Relaxed structures from a DFT study of a neutral Ge atom on Si's site in clean Si(001)-2×1, with its top two layers of Ge

They can include metastable forms and reference structures, such as a clean host or a free molecule. Learned potentials proposed many of the starting structures, and made any amorphous part.

A slab (Ge33H32Si191), relaxed in r2SCAN+rVV10 with the first 64 atoms held:
256
Lattice="15.3748 0 0 0 15.3748 0 0 0 32.5" pbc="T T F"
H 1.133 1.922 6
H 2.711 1.922 6
H 4.977 1.922 6
H 6.554 1.922 6
H 8.82 1.922 6
H 10.398 1.922 6
H 12.664 1.922 6
H 14.242 1.922 6
H 1.133 5.766 6
H 2.711 5.766 6
H 4.977 5.766 6
H 6.554 5.766 6
H 8.82 5.766 6
H 10.398 5.766 6
H 12.664 5.766 6
H 14.242 5.766 6
H 1.133 9.609 6
H 2.711 9.609 6
H 4.977 9.609 6
H 6.554 9.609 6
H 8.82 9.609 6
H 10.398 9.609 6
H 12.664 9.609 6
H 14.242 9.609 6
H 1.133 13.453 6
H 2.711 13.453 6
H 4.977 13.453 6
H 6.554 13.453 6
H 8.82 13.453 6
H 10.398 13.453 6
H 12.664 13.453 6
H 14.242 13.453 6
Si 0 1.922 6.968
Si 3.844 1.922 6.968
Si 7.687 1.922 6.968
Si 11.531 1.922 6.968
Si 0 5.766 6.968
Si 3.844 5.766 6.968
Si 7.687 5.766 6.968
Si 11.531 5.766 6.968
Si 0 9.609 6.968
Si 3.844 9.609 6.968
Si 7.687 9.609 6.968
Si 11.531 9.609 6.968
Si 0 13.453 6.968
Si 3.844 13.453 6.968
Si 7.687 13.453 6.968
Si 11.531 13.453 6.968
Si 0 0 8.327
Si 3.844 0 8.327
Si 7.687 0 8.327
Si 11.531 0 8.327
Si 0 3.844 8.327
Si 3.844 3.844 8.327
Si 7.687 3.844 8.327
Si 11.531 3.844 8.327
Si 0 7.687 8.327
Si 3.844 7.687 8.327
Si 7.687 7.687 8.327
Si 11.531 7.687 8.327
Si 0 11.531 8.327
Si 3.844 11.531 8.327
Si 7.687 11.531 8.327
Si 11.531 11.531 8.327
Si 1.921 -0.001 9.681
Si 5.766 0 9.687
Si 9.609 0 9.682
Si 13.453 -0.001 9.686
Si 1.922 3.844 9.682
Si 5.766 3.844 9.687
Si 9.609 3.844 9.682
Si 13.453 3.843 9.687
Si 1.922 7.688 9.682
Si 5.765 7.688 9.687
Si 9.609 7.688 9.682
Si 13.453 7.688 9.687
Si 1.922 11.532 9.681
Si 5.766 11.531 9.687
Si 9.609 11.531 9.682
Si 13.453 11.532 9.686
Si 1.921 1.921 11.037
Si 5.766 1.922 11.047
Si 9.609 1.922 11.039
Si 13.454 1.921 11.046
Si 1.922 5.765 11.038
Si 5.765 5.766 11.047
Si 9.61 5.766 11.038
Si 13.453 5.765 11.047
Si 1.921 9.61 11.037
Si 5.766 9.609 11.047
Si 9.609 9.61 11.039
Si 13.454 9.61 11.046
Si 1.922 13.453 11.039
Si 5.766 13.453 11.048
Si 9.609 13.453 11.039
Si 13.453 13.453 11.048
Si 0.005 1.921 12.402
Si 3.837 1.92 12.399
Si 7.693 1.922 12.402
Si 11.528 1.92 12.399
Si 0.005 5.765 12.402
Si 3.838 5.766 12.401
Si 7.692 5.765 12.401
Si 11.527 5.766 12.401
Si 0.005 9.609 12.402
Si 3.837 9.612 12.399
Si 7.693 9.609 12.402
Si 11.528 9.612 12.399
Si 0.005 13.453 12.402
Si 3.839 13.453 12.402
Si 7.692 13.453 12.402
Si 11.526 13.453 12.402
Si 0.011 -0.001 13.762
Si 3.838 0 13.761
Si 7.698 0 13.762
Si 11.526 0 13.761
Si 0.005 3.843 13.761
Si 3.83 3.841 13.757
Si 7.693 3.844 13.761
Si 11.523 3.841 13.757
Si 0.011 7.687 13.761
Si 3.835 7.691 13.757
Si 7.698 7.686 13.761
Si 11.529 7.691 13.757
Si 0.005 11.531 13.761
Si 3.833 11.532 13.762
Si 7.692 11.53 13.762
Si 11.52 11.531 13.762
Si 1.926 0 15.138
Si 5.769 0 15.104
Si 9.613 0 15.138
Si 13.456 0 15.104
Si 1.918 3.843 15.137
Si 5.758 3.84 15.098
Si 9.61 3.84 15.132
Si 13.45 3.843 15.104
Si 1.925 7.688 15.137
Si 5.764 7.691 15.098
Si 9.617 7.691 15.132
Si 13.457 7.688 15.103
Si 1.918 11.531 15.138
Si 5.762 11.531 15.104
Si 9.605 11.531 15.138
Si 13.45 11.531 15.104
Si 5.738 5.765 16.437
Si 1.922 1.922 16.504
Si 5.765 1.922 16.457
Si 9.61 1.922 16.505
Si 13.454 1.922 16.456
Si 1.918 5.766 16.504
Si 9.636 5.765 16.485
Si 13.456 5.766 16.456
Si 1.922 9.609 16.504
Si 5.765 9.609 16.457
Si 9.609 9.609 16.505
Si 13.453 9.609 16.456
Si 1.922 13.453 16.504
Si 5.766 13.453 16.457
Si 9.609 13.453 16.504
Si 13.453 13.453 16.457
Si 3.868 1.923 17.84
Si 7.663 1.912 17.841
Si 11.557 1.923 17.839
Si 15.35 1.92 17.84
Si 3.861 5.763 17.84
Ge 7.662 5.767 17.841
Si 11.562 5.763 17.839
Si 15.35 5.769 17.84
Si 3.868 9.612 17.84
Si 7.662 9.614 17.841
Si 11.556 9.612 17.839
Si 15.35 9.607 17.84
Si 3.869 13.451 17.84
Si 7.663 13.455 17.84
Si 11.556 13.45 17.839
Si 15.35 13.456 17.84
Si 3.867 0 19.195
Si 11.554 -0.001 19.194
Si 15.322 0 19.204
Si 3.898 3.843 19.204
Si 7.666 3.815 19.216
Si 11.584 3.843 19.203
Si 15.352 3.844 19.194
Si 3.867 7.688 19.195
Si 7.635 7.715 19.226
Si 11.553 7.688 19.194
Si 15.322 7.688 19.205
Si 3.896 11.531 19.204
Si 7.664 11.534 19.196
Si 11.584 11.531 19.204
Si 15.352 11.532 19.194
Si 7.635 15.371 19.206
Si 1.909 0.002 20.482
Si 9.597 -0.001 20.482
Si 1.935 3.845 20.481
Si 9.628 3.838 20.488
Si 1.909 7.689 20.482
Si 9.6 7.692 20.488
Si 1.934 11.533 20.481
Si 9.622 11.53 20.481
Si 5.74 -0.001 20.637
Si 13.428 0 20.634
Si 5.786 3.839 20.642
Si 13.477 3.844 20.634
Si 5.737 7.692 20.643
Si 13.428 7.688 20.634
Si 5.789 11.531 20.637
Si 13.477 11.531 20.634
Si 1.923 1.924 21.816
Si 9.613 1.918 21.822
Si 1.923 5.766 21.816
Si 9.608 5.765 21.816
Si 1.923 9.612 21.816
Si 9.614 9.613 21.821
Si 1.922 13.454 21.816
Si 9.609 13.451 21.815
Si 5.762 1.918 22.022
Si 13.453 1.921 22.014
Si 5.766 5.765 22.017
Si 13.453 5.766 22.013
Si 5.762 9.613 22.022
Si 13.452 9.609 22.015
Si 5.764 13.452 22.017
Si 13.452 13.453 22.013
Ge 0.054 1.784 23.355
Ge 7.743 1.785 23.359
Ge 3.786 2.054 23.362
Ge 11.482 2.057 23.363
Ge 3.79 5.627 23.359
Ge 11.477 5.632 23.356
Ge 0.054 5.9 23.355
Ge 7.743 5.901 23.36
Ge 0.054 9.471 23.355
Ge 7.743 9.474 23.359
Ge 3.786 9.747 23.362
Ge 11.48 9.749 23.363
Ge 3.788 13.314 23.361
Ge 11.476 13.317 23.356
Ge 0.054 13.587 23.355
Ge 7.743 13.588 23.358
Ge 10.561 0 24.194
Ge 0.969 3.842 24.193
Ge 8.66 3.843 24.196
Ge 2.871 7.685 24.193
Ge 10.561 7.689 24.194
Ge 0.968 11.529 24.194
Ge 8.661 11.531 24.197
Ge 2.868 15.371 24.196
Ge 8.196 -0.001 25.045
Ge 3.333 3.842 25.047
Ge 11.026 3.846 25.044
Ge 0.507 7.686 25.041
Ge 8.197 7.688 25.044
Ge 3.331 11.531 25.05
Ge 11.027 11.535 25.049
Ge 0.503 15.373 25.042

A slab (Ge33H32Si191), relaxed in r2SCAN+rVV10 with the first 64 atoms held:
256
Lattice="15.3748 0 0 0 15.3748 0 0 0 32.5" pbc="T T F"
H 1.133 1.922 6
H 2.711 1.922 6
H 4.977 1.922 6
H 6.554 1.922 6
H 8.82 1.922 6
H 10.398 1.922 6
H 12.664 1.922 6
H 14.242 1.922 6
H 1.133 5.766 6
H 2.711 5.766 6
H 4.977 5.766 6
H 6.554 5.766 6
H 8.82 5.766 6
H 10.398 5.766 6
H 12.664 5.766 6
H 14.242 5.766 6
H 1.133 9.609 6
H 2.711 9.609 6
H 4.977 9.609 6
H 6.554 9.609 6
H 8.82 9.609 6
H 10.398 9.609 6
H 12.664 9.609 6
H 14.242 9.609 6
H 1.133 13.453 6
H 2.711 13.453 6
H 4.977 13.453 6
H 6.554 13.453 6
H 8.82 13.453 6
H 10.398 13.453 6
H 12.664 13.453 6
H 14.242 13.453 6
Si 0 1.922 6.968
Si 3.844 1.922 6.968
Si 7.687 1.922 6.968
Si 11.531 1.922 6.968
Si 0 5.766 6.968
Si 3.844 5.766 6.968
Si 7.687 5.766 6.968
Si 11.531 5.766 6.968
Si 0 9.609 6.968
Si 3.844 9.609 6.968
Si 7.687 9.609 6.968
Si 11.531 9.609 6.968
Si 0 13.453 6.968
Si 3.844 13.453 6.968
Si 7.687 13.453 6.968
Si 11.531 13.453 6.968
Si 0 0 8.327
Si 3.844 0 8.327
Si 7.687 0 8.327
Si 11.531 0 8.327
Si 0 3.844 8.327
Si 3.844 3.844 8.327
Si 7.687 3.844 8.327
Si 11.531 3.844 8.327
Si 0 7.687 8.327
Si 3.844 7.687 8.327
Si 7.687 7.687 8.327
Si 11.531 7.687 8.327
Si 0 11.531 8.327
Si 3.844 11.531 8.327
Si 7.687 11.531 8.327
Si 11.531 11.531 8.327
Si 1.922 0 9.682
Si 5.765 0 9.687
Si 9.61 0 9.682
Si 13.453 0 9.687
Si 1.922 3.844 9.683
Si 5.764 3.841 9.685
Si 9.611 3.841 9.68
Si 13.453 3.844 9.687
Si 1.922 7.687 9.683
Si 5.766 7.687 9.687
Si 9.609 7.687 9.682
Si 13.453 7.687 9.687
Si 1.922 11.531 9.683
Si 5.764 11.534 9.685
Si 9.611 11.534 9.68
Si 13.453 11.531 9.687
Si 1.922 1.922 11.039
Si 5.765 1.921 11.048
Si 9.609 1.921 11.04
Si 13.453 1.922 11.048
Si 1.922 5.766 11.04
Si 5.762 5.762 11.044
Si 9.613 5.762 11.035
Si 13.453 5.766 11.049
Si 1.922 9.609 11.04
Si 5.762 9.613 11.043
Si 9.613 9.613 11.035
Si 13.453 9.609 11.048
Si 1.922 13.453 11.039
Si 5.765 13.454 11.048
Si 9.609 13.454 11.04
Si 13.453 13.453 11.048
Si 0.005 1.922 12.403
Si 3.838 1.922 12.403
Si 7.692 1.918 12.403
Si 11.526 1.922 12.403
Si 7.693 5.739 12.385
Si 0.005 5.765 12.403
Si 3.838 5.765 12.404
Si 11.526 5.766 12.404
Si 0.005 9.609 12.403
Si 3.839 9.61 12.404
Si 7.692 9.635 12.385
Si 11.526 9.61 12.404
Si 0.005 13.453 12.403
Si 3.838 13.454 12.403
Si 7.693 13.456 12.403
Si 11.526 13.454 12.403
Si 0.005 0 13.762
Si 3.833 0.001 13.763
Si 7.693 0 13.763
Si 11.52 0 13.763
Si 0.011 3.843 13.763
Si 3.838 3.843 13.762
Si 7.698 3.836 13.763
Si 11.527 3.843 13.762
Si 0.005 7.687 13.763
Si 3.826 7.688 13.764
Ge 7.693 7.687 13.764
Si 11.527 7.688 13.764
Si 0.011 11.531 13.763
Si 3.838 11.532 13.762
Si 7.698 11.537 13.763
Si 11.526 11.532 13.762
Si 1.918 0 15.139
Si 5.762 0 15.106
Si 9.606 0 15.139
Si 13.45 0 15.105
Si 1.925 3.844 15.139
Si 5.768 3.844 15.105
Si 9.614 3.844 15.139
Si 13.457 3.843 15.105
Si 1.914 7.687 15.14
Si 5.735 7.688 15.126
Si 13.453 7.687 15.107
Si 1.925 11.531 15.139
Si 5.768 11.531 15.105
Si 9.614 11.531 15.139
Si 13.456 11.531 15.105
Si 9.633 7.687 15.16
Si 1.922 1.922 16.505
Si 5.765 1.922 16.458
Si 9.61 1.922 16.505
Si 13.453 1.922 16.458
Si 1.921 5.765 16.506
Si 5.761 5.762 16.464
Si 9.614 5.761 16.512
Si 13.453 5.765 16.458
Si 1.921 9.61 16.506
Si 5.761 9.613 16.465
Si 9.614 9.613 16.512
Si 13.453 9.61 16.459
Si 1.922 13.453 16.506
Si 5.765 13.453 16.458
Si 9.61 13.453 16.506
Si 13.453 13.453 16.457
Si 3.868 1.919 17.842
Si 7.663 1.924 17.841
Si 11.556 1.919 17.842
Si 15.35 1.924 17.841
Si 3.865 5.765 17.846
Si 7.663 5.764 17.841
Si 11.56 5.764 17.846
Si 15.35 5.763 17.842
Si 3.865 9.61 17.846
Si 7.663 9.611 17.842
Si 11.559 9.61 17.846
Si 15.35 9.613 17.842
Si 3.868 13.455 17.841
Si 7.663 13.451 17.841
Si 11.556 13.455 17.841
Si 15.35 13.451 17.841
Si 3.896 0 19.205
Si 7.665 0 19.195
Si 11.584 -0.001 19.205
Si 15.352 0 19.196
Si 3.864 3.842 19.199
Si 7.635 3.844 19.205
Si 11.556 3.841 19.2
Si 15.322 3.843 19.206
Si 3.896 7.687 19.206
Si 7.665 7.687 19.196
Si 11.585 7.687 19.206
Si 15.352 7.688 19.196
Si 3.864 11.534 19.199
Si 7.635 11.531 19.205
Si 11.556 11.533 19.199
Si 15.322 11.532 19.206
Si 1.934 0.001 20.483
Si 9.622 -0.001 20.482
Si 1.907 3.844 20.485
Si 9.596 3.843 20.483
Si 1.934 7.689 20.483
Si 9.623 7.686 20.482
Si 1.907 11.534 20.485
Si 9.596 11.53 20.482
Si 5.79 0 20.636
Si 13.478 0 20.636
Si 5.741 3.843 20.636
Si 13.43 3.842 20.639
Si 5.789 7.688 20.636
Si 13.478 7.687 20.637
Si 5.741 11.531 20.636
Si 13.43 11.532 20.639
Si 1.921 1.922 21.817
Si 9.609 1.92 21.817
Si 1.922 5.767 21.817
Si 9.609 5.765 21.817
Si 1.922 9.611 21.817
Si 9.61 9.608 21.816
Si 1.92 13.456 21.82
Si 9.609 13.452 21.816
Si 5.766 1.922 22.016
Si 13.455 1.92 22.018
Si 5.765 5.765 22.016
Si 13.454 5.766 22.017
Si 5.766 9.61 22.015
Si 13.454 9.609 22.017
Si 5.765 13.453 22.016
Si 13.454 13.454 22.018
Ge 3.789 1.786 23.358
Ge 11.477 1.786 23.358
Ge 0.056 2.053 23.36
Ge 7.741 2.059 23.359
Ge 0.054 5.627 23.36
Ge 7.742 5.629 23.358
Ge 3.789 5.901 23.358
Ge 11.477 5.903 23.358
Ge 3.79 9.473 23.358
Ge 11.476 9.474 23.358
Ge 0.056 9.743 23.359
Ge 7.742 9.746 23.357
Ge 0.054 13.315 23.363
Ge 7.742 13.317 23.356
Ge 3.79 13.589 23.359
Ge 11.476 13.59 23.358
Ge 8.658 0.001 24.193
Ge 2.872 3.843 24.196
Ge 10.561 3.845 24.191
Ge 0.972 7.684 24.195
Ge 8.657 7.688 24.194
Ge 2.873 11.531 24.194
Ge 10.559 11.532 24.194
Ge 0.973 15.371 24.199
Ge 3.339 0 25.046
Ge 11.023 0 25.045
Ge 0.507 3.841 25.045
Ge 8.197 3.845 25.045
Ge 3.337 7.687 25.045
Ge 11.022 7.689 25.045
Ge 0.51 11.528 25.046
Ge 8.195 11.532 25.043

A slab (Ge33H32Si191), relaxed in r2SCAN+rVV10 with the first 64 atoms held:
256
Lattice="15.3748 0 0 0 15.3748 0 0 0 32.5" pbc="T T F"
H 1.133 1.922 6
H 2.711 1.922 6
H 4.977 1.922 6
H 6.554 1.922 6
H 8.82 1.922 6
H 10.398 1.922 6
H 12.664 1.922 6
H 14.242 1.922 6
H 1.133 5.766 6
H 2.711 5.766 6
H 4.977 5.766 6
H 6.554 5.766 6
H 8.82 5.766 6
H 10.398 5.766 6
H 12.664 5.766 6
H 14.242 5.766 6
H 1.133 9.609 6
H 2.711 9.609 6
H 4.977 9.609 6
H 6.554 9.609 6
H 8.82 9.609 6
H 10.398 9.609 6
H 12.664 9.609 6
H 14.242 9.609 6
H 1.133 13.453 6
H 2.711 13.453 6
H 4.977 13.453 6
H 6.554 13.453 6
H 8.82 13.453 6
H 10.398 13.453 6
H 12.664 13.453 6
H 14.242 13.453 6
Si 0 1.922 6.968
Si 3.844 1.922 6.968
Si 7.687 1.922 6.968
Si 11.531 1.922 6.968
Si 0 5.766 6.968
Si 3.844 5.766 6.968
Si 7.687 5.766 6.968
Si 11.531 5.766 6.968
Si 0 9.609 6.968
Si 3.844 9.609 6.968
Si 7.687 9.609 6.968
Si 11.531 9.609 6.968
Si 0 13.453 6.968
Si 3.844 13.453 6.968
Si 7.687 13.453 6.968
Si 11.531 13.453 6.968
Si 0 0 8.327
Si 3.844 0 8.327
Si 7.687 0 8.327
Si 11.531 0 8.327
Si 0 3.844 8.327
Si 3.844 3.844 8.327
Si 7.687 3.844 8.327
Si 11.531 3.844 8.327
Si 0 7.687 8.327
Si 3.844 7.687 8.327
Si 7.687 7.687 8.327
Si 11.531 7.687 8.327
Si 0 11.531 8.327
Si 3.844 11.531 8.327
Si 7.687 11.531 8.327
Si 11.531 11.531 8.327
Si 1.922 0 9.682
Si 5.765 0 9.687
Si 9.609 0 9.682
Si 13.453 0 9.687
Si 1.922 3.844 9.683
Si 5.764 3.841 9.685
Si 9.611 3.841 9.68
Si 13.453 3.844 9.687
Si 1.922 7.687 9.683
Si 5.766 7.687 9.687
Si 9.609 7.687 9.682
Si 13.453 7.687 9.687
Si 1.922 11.531 9.683
Si 5.764 11.534 9.685
Si 9.611 11.534 9.68
Si 13.453 11.531 9.687
Si 1.922 1.922 11.039
Si 5.765 1.921 11.048
Si 9.609 1.921 11.04
Si 13.453 1.922 11.048
Si 1.922 5.766 11.04
Si 5.762 5.762 11.043
Si 9.613 5.762 11.035
Si 13.453 5.766 11.048
Si 1.922 9.609 11.04
Si 5.762 9.613 11.043
Si 9.613 9.613 11.035
Si 13.453 9.609 11.049
Si 1.922 13.453 11.039
Si 5.765 13.454 11.048
Si 9.609 13.454 11.04
Si 13.453 13.453 11.048
Si 0.005 1.921 12.403
Si 3.838 1.922 12.403
Si 7.693 1.918 12.403
Si 11.526 1.922 12.403
Si 7.692 5.739 12.385
Si 0.005 5.765 12.403
Si 3.839 5.765 12.404
Si 11.526 5.765 12.404
Si 0.005 9.609 12.403
Si 3.838 9.61 12.404
Si 7.693 9.635 12.385
Si 11.526 9.61 12.404
Si 0.005 13.453 12.403
Si 3.838 13.453 12.403
Si 7.692 13.456 12.403
Si 11.526 13.453 12.403
Si 0.011 0 13.762
Si 3.838 0 13.762
Si 7.698 0 13.764
Si 11.526 0 13.762
Si 0.005 3.843 13.762
Si 3.832 3.844 13.763
Si 7.693 3.837 13.762
Si 11.521 3.843 13.763
Si 0.011 7.687 13.763
Si 3.831 7.688 13.763
Ge 7.699 7.687 13.765
Si 11.533 7.688 13.763
Si 0.005 11.531 13.762
Si 3.832 11.532 13.763
Si 7.693 11.537 13.762
Si 11.521 11.532 13.763
Si 1.925 0 15.139
Si 5.768 0 15.105
Si 9.613 0 15.139
Si 13.456 0 15.105
Si 1.918 3.843 15.139
Si 5.762 3.844 15.105
Si 9.606 3.844 15.139
Si 13.45 3.844 15.106
Si 1.922 7.687 15.14
Si 5.741 7.688 15.126
Si 13.46 7.688 15.106
Si 1.918 11.531 15.139
Si 5.761 11.531 15.105
Si 9.606 11.531 15.139
Si 13.45 11.531 15.106
Si 9.641 7.687 15.16
Si 1.922 1.922 16.506
Si 5.765 1.922 16.458
Si 9.61 1.922 16.506
Si 13.453 1.922 16.458
Si 1.921 5.765 16.506
Si 5.761 5.762 16.464
Si 9.614 5.761 16.512
Si 13.454 5.765 16.458
Si 1.921 9.61 16.507
Si 5.761 9.613 16.464
Si 9.614 9.613 16.512
Si 13.454 9.61 16.459
Si 1.922 13.453 16.505
Si 5.765 13.453 16.458
Si 9.61 13.452 16.505
Si 13.453 13.453 16.458
Si 3.868 1.924 17.841
Si 7.663 1.92 17.841
Si 11.557 1.924 17.842
Si 15.35 1.92 17.842
Si 3.865 5.76 17.846
Si 7.663 5.769 17.841
Si 11.56 5.76 17.846
Si 15.35 5.767 17.842
Si 3.865 9.614 17.847
Si 7.663 9.606 17.842
Si 11.56 9.614 17.846
Si 15.35 9.608 17.842
Si 3.868 13.451 17.841
Si 7.662 13.455 17.84
Si 11.556 13.45 17.841
Si 15.35 13.456 17.841
Si 3.866 0 19.196
Si 7.635 0 19.205
Si 11.554 -0.001 19.196
Si 15.322 0 19.206
Si 3.894 3.841 19.209
Si 7.664 3.844 19.195
Si 11.587 3.841 19.209
Si 15.352 3.844 19.196
Si 3.865 7.687 19.198
Si 7.635 7.687 19.206
Si 11.555 7.687 19.197
Si 15.322 7.687 19.206
Si 3.894 11.534 19.209
Si 7.664 11.531 19.195
Si 11.586 11.533 19.209
Si 15.352 11.532 19.196
Si 1.909 0.001 20.484
Si 9.596 0 20.482
Si 1.933 3.844 20.485
Si 9.622 3.844 20.482
Si 1.908 7.688 20.485
Si 9.597 7.687 20.483
Si 1.933 11.534 20.484
Si 9.622 11.531 20.482
Si 5.741 -0.001 20.636
Si 13.429 -0.001 20.636
Si 5.79 3.844 20.636
Si 13.479 3.842 20.639
Si 5.741 7.687 20.637
Si 13.429 7.687 20.637
Si 5.79 11.531 20.636
Si 13.479 11.532 20.639
Si 1.921 1.923 21.818
Si 9.608 1.922 21.815
Si 1.922 5.766 21.819
Si 9.61 5.765 21.817
Si 1.921 9.612 21.817
Si 9.609 9.61 21.815
Si 1.922 13.455 21.819
Si 9.609 13.453 21.817
Si 5.765 1.922 22.016
Si 13.454 1.92 22.018
Si 5.766 5.765 22.016
Si 13.454 5.765 22.017
Si 5.765 9.609 22.016
Si 13.453 9.609 22.017
Si 5.765 13.453 22.016
Si 13.454 13.453 22.018
Ge 0.054 1.782 23.361
Ge 7.742 1.787 23.357
Ge 3.789 2.056 23.358
Ge 11.476 2.057 23.356
Ge 3.79 5.626 23.36
Ge 11.477 5.629 23.359
Ge 0.055 5.9 23.36
Ge 7.742 5.902 23.359
Ge 0.055 9.472 23.359
Ge 7.743 9.473 23.356
Ge 3.788 9.744 23.357
Ge 11.476 9.744 23.357
Ge 3.79 13.314 23.36
Ge 11.477 13.315 23.359
Ge 0.056 13.588 23.361
Ge 7.742 13.589 23.359
Ge 10.558 -0.002 24.191
Ge 0.969 3.842 24.196
Ge 8.66 3.844 24.195
Ge 2.873 7.684 24.193
Ge 10.559 7.686 24.194
Ge 0.971 11.529 24.196
Ge 8.659 11.531 24.195
Ge 2.874 15.372 24.195
Ge 0.51 -0.001 25.048
Ge 8.194 0.001 25.044
Ge 3.335 3.84 25.047
Ge 11.026 3.841 25.044
Ge 0.51 7.687 25.045
Ge 8.195 7.689 25.044
Ge 3.337 11.528 25.046
Ge 11.024 11.529 25.045
